Relaxed structures from a DFT study of an interstitial N2 molecule in amorphous In-Ga-Zn oxide (In:Ga:Zn = 2:2:1)

They can include metastable forms and reference structures, such as a clean host or a free molecule. Learned potentials proposed many of the starting structures, and made any amorphous part.

A periodic cell (Ga28In28N2O98Zn14), relaxed in r2SCAN:
170
Lattice="13.0333 0 0 0 13.0333 0 0 0 13.0333" pbc="T T T"
O 10.932 2.599 0.147
O 1.829 6.373 0.233
Zn 0.695 2.364 0.286
In 7.139 2.648 0.347
O 8.181 11.379 0.3
Ga 4.683 0.031 0.433
O 2.556 3.268 0.428
O 10.428 5.609 0.424
In 11.721 12.435 0.454
O 5.562 9.719 0.561
O 6.448 0.755 0.801
Zn 3.548 9.998 0.939
Zn 12.861 9.47 1.09
In 1.895 12.595 1.2
In 8.543 5.909 1.398
Ga 3.23 6.432 1.448
O 3.436 0.984 1.528
Ga 6.909 10.837 1.517
O 11.9 7.791 1.587
O 0.19 11.334 1.619
Ga 11.254 2.217 1.93
O 7.49 4.008 1.885
O 4.186 4.907 1.861
O 3.694 8.142 1.904
O 10.655 0.408 1.983
Ga 3.482 2.92 1.984
In 5.797 8.136 1.959
O 5.381 11.865 2.005
O 0.035 2.28 2.107
O 7.596 9.227 2.276
O 6.663 6.388 2.531
O 2.693 11.108 2.465
Ga 5.836 4.701 2.693
O 12.655 5.155 2.719
O 5.245 2.607 2.757
O 1.009 8.877 2.771
In 6.205 0.606 2.944
O 10.261 3.393 2.915
Ga 0.223 6.972 2.852
O 2.043 6.409 2.979
O 9.659 6.368 3.054
O 7.985 11.662 3.12
O 8.11 1.309 3.191
Ga 9.318 12.956 3.224
Ga 10.948 5.068 3.325
Zn 10.669 7.996 3.293
Zn 8.432 3.138 3.447
Ga 1.024 10.633 3.401
O 2.652 3.293 3.639
Zn 0.469 3.5 3.705
Zn 2.777 8.364 3.709
O 5.027 9.296 3.768
Ga 8.337 9.954 3.842
O 10.14 9.703 3.886
In 4.202 11.182 3.929
N 1.911 0.496 4.125
O 12.257 7.477 4.361
O 12.865 11.603 4.388
O 5.232 4.688 4.492
In 2.874 5.284 4.546
Zn 4.376 2.788 4.6
O 5.265 12.797 4.591
Zn 12.204 0.319 4.711
O 12.498 2.203 4.841
O 10.276 12.739 4.751
O 2.348 10.287 4.872
N 2.444 0.647 5.069
O 7.981 3.937 5.123
Zn 11.332 10.596 5.121
O 10.911 5.02 5.195
O 3.52 7.255 5.209
O 0.809 4.952 5.31
In 5.722 8.124 5.27
O 7.445 9.452 5.365
Ga 6.521 4.81 5.843
Ga 9.515 4.291 6.065
In 12.35 6.362 6.059
O 6.765 6.602 6.105
O 5.087 2.178 6.199
O 12.748 9.782 6.434
O 3.142 4.463 6.459
Ga 1.447 10.419 6.541
In 5.791 0.269 6.559
Ga 11.992 2.399 6.585
O 7.796 0.728 6.763
In 9.745 12.977 6.806
O 11.787 0.539 6.868
O 9.92 10.874 6.882
O 10.267 2.918 7.095
Ga 1.396 4.644 7.106
O 4.274 11.962 7.105
In 2.977 7.544 7.242
O 10.057 8.222 7.224
O 5.136 8.43 7.24
In 8.311 9.432 7.256
O 1.373 12.056 7.403
O 8.831 5.202 7.493
O 1.083 6.54 7.507
O 0.106 3.356 7.642
O 5.941 4.574 7.617
In 4.083 3.147 7.744
O 2.597 9.515 7.699
O 2.66 1.623 8.007
O 11.503 6.001 7.972
In 11.38 9.704 7.969
Ga 2.898 12.861 8.001
In 6.135 6.748 8.204
Ga 9.656 6.717 8.207
In 4.653 10.2 8.169
O 6.85 10.506 8.341
Zn 12.755 12.65 8.27
Ga 7.75 1.184 8.609
O 7.949 7.694 8.735
O 5.978 0.68 8.766
O 4.073 6.614 8.787
O 9.377 0.437 8.905
O 2.135 4.342 8.906
In 9.762 3.911 8.973
O 7.895 2.93 9.231
In 1.148 2.53 9.297
O 11.759 11.309 9.319
Ga 6.441 4.006 9.355
In 12.771 6.702 9.487
O 12.073 8.615 9.574
O 0.099 0.825 9.691
O 4.865 3.172 9.664
Ga 2.941 5.697 9.841
O 3.434 12.414 9.781
O 9.697 5.87 9.93
Ga 7.234 10.463 10.141
Zn 10.184 12.2 10.066
O 6.453 5.661 10.233
O 4.673 9.892 10.208
Ga 5.157 13.019 10.262
O 1.668 6.956 10.367
O 9.08 10.621 10.365
O 10.697 3.081 10.582
In 8.367 7.103 10.927
In 1.493 0.067 11.019
O 2.227 1.973 11.007
In 12.494 10.082 10.964
O 6.522 11.971 10.973
Zn 3.085 10.652 11.054
O 1.228 11.093 11.065
O 7.197 8.899 11.243
O 3.34 4.893 11.421
O 12.183 6.237 11.477
In 3.996 2.84 11.557
Ga 10.127 1.748 11.739
O 10.624 0.013 11.776
O 4.856 0.948 11.801
In 5.169 8.658 11.801
O 8.305 1.666 12.008
O 0.358 3.783 12.012
Ga 1.686 7.781 12.022
In 11.395 4.4 12.081
Ga 5.92 5.532 12.095
O 9.823 8.041 12.248
O 3.039 8.996 12.265
In 9.308 9.996 12.345
Zn 7.614 12.908 12.307
O 5.704 3.756 12.449
O 0.103 8.6 12.384
Ga 1.832 4.707 12.488
O 7.634 6.036 12.596
O 11.323 10.526 12.724
O 4.94 6.869 12.841
O 0.515 0.44 12.919
Ga 11.364 7.189 12.886
O 3.391 11.797 12.859

A periodic cell (Ga28In28N2O98Zn14), relaxed in HSE06:
170
Lattice="13.0333 0 0 0 13.0333 0 0 0 13.0333" pbc="T T T"
O 10.909 2.623 0.165
O 1.851 6.363 0.219
Zn 0.7 2.37 0.323
In 7.1 2.641 0.332
O 8.177 11.354 0.303
Ga 4.674 0.043 0.432
O 2.569 3.258 0.427
O 10.415 5.614 0.408
In 11.734 12.444 0.458
O 5.573 9.699 0.572
O 6.427 0.756 0.808
Zn 3.564 9.982 0.936
Zn 12.886 9.46 1.089
In 1.906 12.564 1.182
In 8.537 5.879 1.375
O 3.418 0.968 1.526
Ga 3.213 6.416 1.465
Ga 6.916 10.826 1.532
O 11.906 7.789 1.579
O 0.201 11.333 1.606
Ga 11.235 2.22 1.935
O 7.473 3.985 1.871
O 4.184 4.902 1.851
O 3.712 8.113 1.903
O 10.648 0.406 1.979
Ga 3.476 2.907 1.987
In 5.798 8.131 1.968
O 5.394 11.858 2.015
O 0.008 2.284 2.124
O 7.57 9.226 2.318
O 6.665 6.375 2.468
O 2.699 11.094 2.461
Ga 5.831 4.704 2.672
O 12.636 5.161 2.737
O 5.227 2.585 2.755
O 1.01 8.877 2.785
In 6.189 0.6 2.95
O 10.249 3.388 2.931
Ga 0.209 6.971 2.862
O 2.03 6.408 2.983
O 9.649 6.357 3.023
O 8.007 11.648 3.117
O 8.086 1.292 3.206
Ga 9.313 12.958 3.227
Ga 10.93 5.064 3.334
Zn 10.662 7.978 3.294
Zn 8.416 3.122 3.448
Ga 1.032 10.633 3.405
O 2.65 3.31 3.63
Zn 0.452 3.492 3.717
Zn 2.786 8.361 3.71
O 4.997 9.277 3.787
O 10.129 9.677 3.91
Ga 8.337 9.956 3.862
In 4.206 11.175 3.913
N 1.93 0.506 4.127
O 12.254 7.474 4.372
O 12.855 11.601 4.364
O 5.255 4.688 4.471
In 2.85 5.288 4.549
Zn 4.378 2.814 4.599
O 5.275 12.765 4.595
Zn 12.185 0.313 4.726
O 10.262 12.749 4.755
O 12.49 2.199 4.862
O 2.348 10.31 4.873
N 2.431 0.645 5.083
O 7.995 3.945 5.128
Zn 11.347 10.574 5.113
O 10.898 5.043 5.199
O 3.503 7.242 5.22
O 0.806 4.954 5.314
In 5.72 8.151 5.294
O 7.441 9.463 5.386
Ga 6.533 4.825 5.824
Ga 9.521 4.297 6.078
In 12.36 6.349 6.057
O 6.747 6.614 6.095
O 5.084 2.157 6.186
O 3.136 4.414 6.424
O 12.751 9.809 6.449
Ga 1.457 10.424 6.544
In 5.79 0.263 6.555
Ga 11.988 2.393 6.603
O 7.79 0.703 6.761
In 9.735 12.955 6.806
O 11.766 0.54 6.879
O 9.917 10.872 6.896
O 10.285 2.953 7.124
Ga 1.407 4.64 7.101
O 4.299 11.955 7.141
In 2.973 7.546 7.241
O 5.134 8.429 7.25
O 10.047 8.254 7.271
In 8.31 9.442 7.269
O 1.389 12.051 7.417
O 8.84 5.212 7.497
O 1.101 6.53 7.496
O 0.125 3.347 7.634
O 5.946 4.576 7.592
In 4.095 3.136 7.719
O 2.611 9.511 7.683
O 2.691 1.608 7.995
O 11.518 6.05 7.967
In 11.387 9.719 7.977
Ga 2.913 12.847 8.017
In 6.131 6.743 8.197
Ga 9.652 6.727 8.206
In 4.664 10.189 8.182
Zn 12.76 12.649 8.265
O 6.856 10.492 8.359
Ga 7.752 1.179 8.597
O 7.932 7.687 8.728
O 5.989 0.671 8.77
O 4.066 6.603 8.765
O 9.368 0.421 8.89
O 2.154 4.332 8.881
In 9.741 3.926 8.99
O 7.891 2.926 9.211
In 1.189 2.513 9.251
Ga 6.439 4.002 9.325
O 11.764 11.313 9.327
In 12.76 6.726 9.497
O 4.869 3.165 9.632
O 12.124 8.648 9.567
O 0.119 0.84 9.668
Ga 2.933 5.694 9.823
O 3.434 12.433 9.799
O 9.693 5.891 9.92
Zn 10.202 12.224 10.078
O 6.457 5.646 10.202
O 4.655 9.888 10.209
Ga 7.243 10.473 10.153
Ga 5.16 13.025 10.264
O 1.659 6.939 10.368
O 9.077 10.655 10.392
O 10.653 3.11 10.611
In 8.373 7.121 10.921
In 1.472 0.1 11.023
O 2.222 1.992 10.991
In 12.523 10.096 10.965
O 6.51 11.97 10.982
Zn 3.084 10.671 11.066
O 1.23 11.134 11.082
O 7.192 8.898 11.224
O 3.321 4.871 11.393
In 4 2.844 11.52
O 12.161 6.247 11.472
O 10.647 0.046 11.787
O 4.85 0.96 11.799
Ga 10.111 1.767 11.768
In 5.176 8.669 11.797
O 8.296 1.655 12.038
Ga 1.7 7.775 12.018
O 0.345 3.797 12.073
In 11.4 4.405 12.092
Ga 5.94 5.535 12.059
O 9.821 8.063 12.244
O 3.044 8.997 12.264
In 9.338 10.016 12.343
Zn 7.601 12.894 12.325
O 5.704 3.761 12.416
O 0.13 8.615 12.376
Ga 1.845 4.692 12.488
O 7.653 6.025 12.566
O 11.339 10.552 12.703
O 4.954 6.87 12.772
O 0.528 0.445 12.935
Ga 11.346 7.188 12.887
O 3.411 11.792 12.87

A periodic cell (Ga28In28O98Zn14), relaxed in r2SCAN:
168
Lattice="13.0333 0 0 0 13.0333 0 0 0 13.0333" pbc="T T T"
O 10.939 2.58 0.162
Zn 0.682 2.351 0.306
O 1.83 6.366 0.254
O 8.183 11.367 0.33
In 7.135 2.642 0.355
O 2.553 3.246 0.445
O 10.411 5.595 0.437
Ga 4.688 0.015 0.467
In 11.713 12.42 0.464
O 5.571 9.7 0.601
O 6.453 0.751 0.828
Zn 3.559 9.988 0.98
Zn 12.867 9.45 1.105
In 1.887 12.576 1.187
In 8.531 5.898 1.422
Ga 3.253 6.431 1.447
O 3.422 0.962 1.55
O 11.908 7.769 1.6
Ga 6.916 10.826 1.554
O 0.185 11.317 1.617
Ga 11.251 2.196 1.948
O 7.484 3.988 1.906
O 4.17 4.888 1.892
O 3.703 8.137 1.944
O 10.641 0.391 1.993
Ga 3.47 2.887 2.006
In 5.804 8.138 2.022
O 5.39 11.859 2.033
O 0.034 2.239 2.131
O 7.61 9.215 2.312
O 2.69 11.13 2.492
O 6.65 6.365 2.551
Ga 5.823 4.672 2.715
O 12.656 5.126 2.729
O 5.236 2.589 2.776
O 1.011 8.874 2.786
O 10.257 3.376 2.928
Ga 0.228 6.942 2.862
In 6.214 0.6 2.971
O 2.049 6.395 2.987
O 9.666 6.361 3.067
O 7.992 11.649 3.16
O 8.119 1.285 3.264
Ga 10.947 5.05 3.338
Zn 10.681 7.988 3.319
Ga 9.334 12.935 3.262
Ga 1.041 10.632 3.409
Zn 8.43 3.123 3.469
O 2.637 3.242 3.663
Zn 0.484 3.474 3.721
Zn 2.762 8.346 3.734
O 5.039 9.324 3.802
O 10.158 9.702 3.906
Ga 8.351 9.941 3.878
In 4.179 11.199 3.976
O 12.268 7.454 4.372
O 12.926 11.643 4.392
O 5.209 4.659 4.51
In 2.888 5.266 4.549
Zn 4.338 2.728 4.621
O 5.215 12.841 4.611
Zn 12.28 0.338 4.746
O 10.324 12.698 4.773
O 12.503 2.214 4.869
O 2.352 10.271 4.891
O 7.965 3.941 5.136
Zn 11.342 10.659 5.104
O 10.903 5.004 5.209
O 3.517 7.249 5.226
O 0.814 4.947 5.32
In 5.71 8.137 5.303
O 7.452 9.44 5.396
Ga 6.495 4.8 5.858
Ga 9.498 4.292 6.081
In 12.346 6.339 6.072
O 6.734 6.593 6.124
O 5.074 2.169 6.226
O 12.727 9.826 6.425
O 3.143 4.464 6.47
Ga 1.439 10.427 6.548
In 5.79 0.265 6.582
Ga 11.983 2.41 6.609
O 7.795 0.724 6.782
In 9.748 12.981 6.824
O 11.787 0.551 6.888
O 9.89 10.884 6.931
O 10.254 2.918 7.111
Ga 1.399 4.643 7.115
O 4.269 11.952 7.11
O 10.041 8.225 7.249
In 2.968 7.541 7.258
O 5.12 8.431 7.27
In 8.299 9.44 7.297
O 1.37 12.062 7.411
O 8.821 5.203 7.511
O 1.076 6.533 7.526
O 5.933 4.564 7.64
O 0.093 3.375 7.664
O 2.576 9.512 7.715
In 4.073 3.151 7.765
O 2.648 1.617 7.984
O 11.491 6.001 7.986
In 11.372 9.706 7.969
Ga 2.897 12.858 8.008
In 6.122 6.741 8.224
Ga 9.645 6.717 8.226
In 4.63 10.198 8.203
Zn 12.749 12.644 8.28
O 6.826 10.504 8.373
Ga 7.749 1.177 8.631
O 5.982 0.662 8.79
O 4.062 6.608 8.805
O 7.933 7.688 8.76
O 9.38 0.44 8.926
O 2.151 4.327 8.911
In 9.753 3.91 8.991
In 1.146 2.523 9.293
O 7.889 2.925 9.251
O 11.756 11.306 9.333
Ga 6.432 3.995 9.377
In 12.761 6.698 9.502
O 12.083 8.618 9.57
O 0.085 0.828 9.695
O 4.862 3.147 9.685
O 3.434 12.409 9.788
Ga 2.934 5.688 9.86
O 9.687 5.867 9.948
Zn 10.171 12.184 10.076
O 4.666 9.882 10.243
Ga 7.211 10.454 10.173
O 6.439 5.65 10.258
Ga 5.153 13.013 10.289
O 1.66 6.944 10.385
O 9.06 10.613 10.386
O 10.689 3.077 10.599
In 8.352 7.092 10.949
In 1.475 0.063 11.016
O 2.221 1.962 11.003
In 12.493 10.075 10.973
O 6.51 11.963 11.012
Zn 3.085 10.648 11.093
O 1.228 11.089 11.089
O 7.181 8.886 11.271
O 3.33 4.877 11.438
O 12.171 6.229 11.492
In 3.984 2.826 11.577
O 10.617 0.001 11.787
O 4.843 0.935 11.832
Ga 10.126 1.737 11.752
In 5.16 8.644 11.842
O 8.304 1.654 12.025
O 0.354 3.777 12.043
Ga 1.682 7.77 12.04
In 11.391 4.388 12.1
Ga 5.901 5.522 12.117
O 9.812 8.03 12.267
O 3.033 8.986 12.302
Zn 7.618 12.896 12.336
O 0.1 8.593 12.392
In 9.301 9.985 12.362
O 5.693 3.745 12.467
Ga 1.829 4.696 12.517
O 7.61 6.037 12.623
O 11.315 10.514 12.729
O 0.505 0.431 12.92
O 4.901 6.845 12.867
Ga 11.351 7.175 12.904
O 3.406 11.771 12.886
